Relaxed surfaces of RbAgZrSeS2 (Cmcm)

Miller indices refer to the conventional cell with roughly a = 3.9 Å, b = 14.3 Å, c = 10.6 Å. A slab's termination, or an adsorbate's site, needn't be the most stable one. Unless it was free, the lattice is the bulk crystal's, which may come from another functional.

A (152) slab (10 Ag, 10 Rb, 20 S, 10 Se and 10 Zr atoms), relaxed in r2SCAN+rVV10 with the first 18 atoms held:
60
Lattice="12.1899 0 0 6.0973 11.3624 0 0 0 25.5979" pbc="T T F"
Se 2.413 4.448 10.984
Ag 5.012 4.361 11.173
Rb 12.965 10.027 11.207
Rb 8.361 3.872 12.244
Ag 16.314 9.538 12.278
S 9.595 0.531 12.47
Se 6.724 9.452 12.467
Zr 12.185 0.778 12.799
S 5.634 6.049 12.827
Zr 15.234 6.46 12.799
S 12.644 6.87 12.771
S 2.585 1.026 13.128
Se 11.554 3.467 13.131
Ag 1.963 3.381 13.32
Rb 9.917 9.047 13.354
Rb 5.312 2.892 14.391
Ag 13.266 8.558 14.424
Se 15.865 8.471 14.614
Se 6.961 0.74 7.225
S 10.213 6.849 7.56
Rb 14.938 5.498 7.767
Ag 10.913 11.359 8.209
S 3.644 2.362 8.291
Ag 8.436 5.256 8.261
S 6.526 8.709 8.514
Rb 10.003 0.092 8.783
Se 5.819 5.321 8.782
Zr 6.407 2.652 8.863
Zr 8.896 8.207 8.977
S 8.764 3.003 9.276
Rb 11.373 4.873 10.072
Ag 7.151 10.539 10.055
Se 9.827 10.303 10.202
S 12.661 1.512 10.337
Zr 3.031 1.828 10.563
S 15.656 7.83 10.607
Zr 6.009 7.467 10.749
S 8.535 6.842 10.915
S 5.64 1.939 11.162
S 12.637 10.98 14.436
S 9.743 6.077 14.683
Zr 12.269 5.452 14.849
S 14.812 5.089 14.991
Zr 15.246 11.091 15.035
S 11.709 0.044 15.26
Se 8.45 2.616 15.395
Ag 11.126 2.38 15.543
Rb 6.904 8.046 15.526
S 9.514 9.916 16.322
Zr 9.382 4.712 16.621
Zr 11.87 10.267 16.735
Rb 2.178 1.465 16.815
Se 12.459 7.598 16.816
S 11.751 4.21 17.084
Ag 9.842 7.663 17.336
S 14.634 10.557 17.307
Ag 7.365 1.56 17.389
Rb 15.53 7.421 17.831
S 8.064 6.07 18.038
Se 5.219 0.817 18.373

A (010) slab (8 Ag, 8 Rb, 16 S, 8 Se and 8 Zr atoms), relaxed in r2SCAN+rVV10:
48
Lattice="7.7111 0 0 0 10.3354 0 0 0 30.8757" pbc="T T F"
Rb 7.53 2.584 8.332
Rb 1.976 7.752 8.377
S 7.706 5.501 9.95
S 7.706 10.003 9.95
S 3.873 5.519 9.984
S 3.873 9.984 9.984
Se 2.042 2.584 10.609
Se 5.666 2.584 10.829
Ag 7.438 7.752 10.872
Ag 4.092 7.752 10.952
Zr 1.957 0.026 11.731
Zr 1.957 5.142 11.731
Zr 5.782 5.174 11.708
Zr 5.782 10.329 11.708
Ag 0.105 2.584 12.339
Se 1.9 7.752 12.544
Ag 3.707 2.584 12.601
Se 5.808 7.752 12.842
S 0.019 0.379 13.435
S 0.019 4.788 13.435
S 3.839 0.324 13.483
S 3.839 4.844 13.483
Rb 5.854 2.584 15.425
Rb 0.106 7.752 15.404
Rb 1.822 2.584 15.472
Rb 3.785 7.752 15.451
S 1.909 5.547 17.441
S 5.799 5.491 17.393
S 1.909 9.956 17.441
S 5.799 10.012 17.393
Se 3.831 2.584 18.034
Se 0.028 2.584 18.332
Ag 5.931 7.752 18.275
Ag 1.823 7.752 18.537
Zr 7.682 5.194 19.145
Zr 7.682 10.309 19.145
Zr 3.857 0.006 19.167
Zr 3.857 5.161 19.167
Ag 5.547 2.584 19.924
Ag 2.201 2.584 20.003
Se 3.973 7.752 20.047
Se 7.597 7.752 20.267
S 1.933 0.333 20.926
S 5.765 0.351 20.892
S 1.933 4.835 20.926
S 5.765 4.817 20.892
Rb 7.663 2.584 22.498
Rb 2.109 7.752 22.544
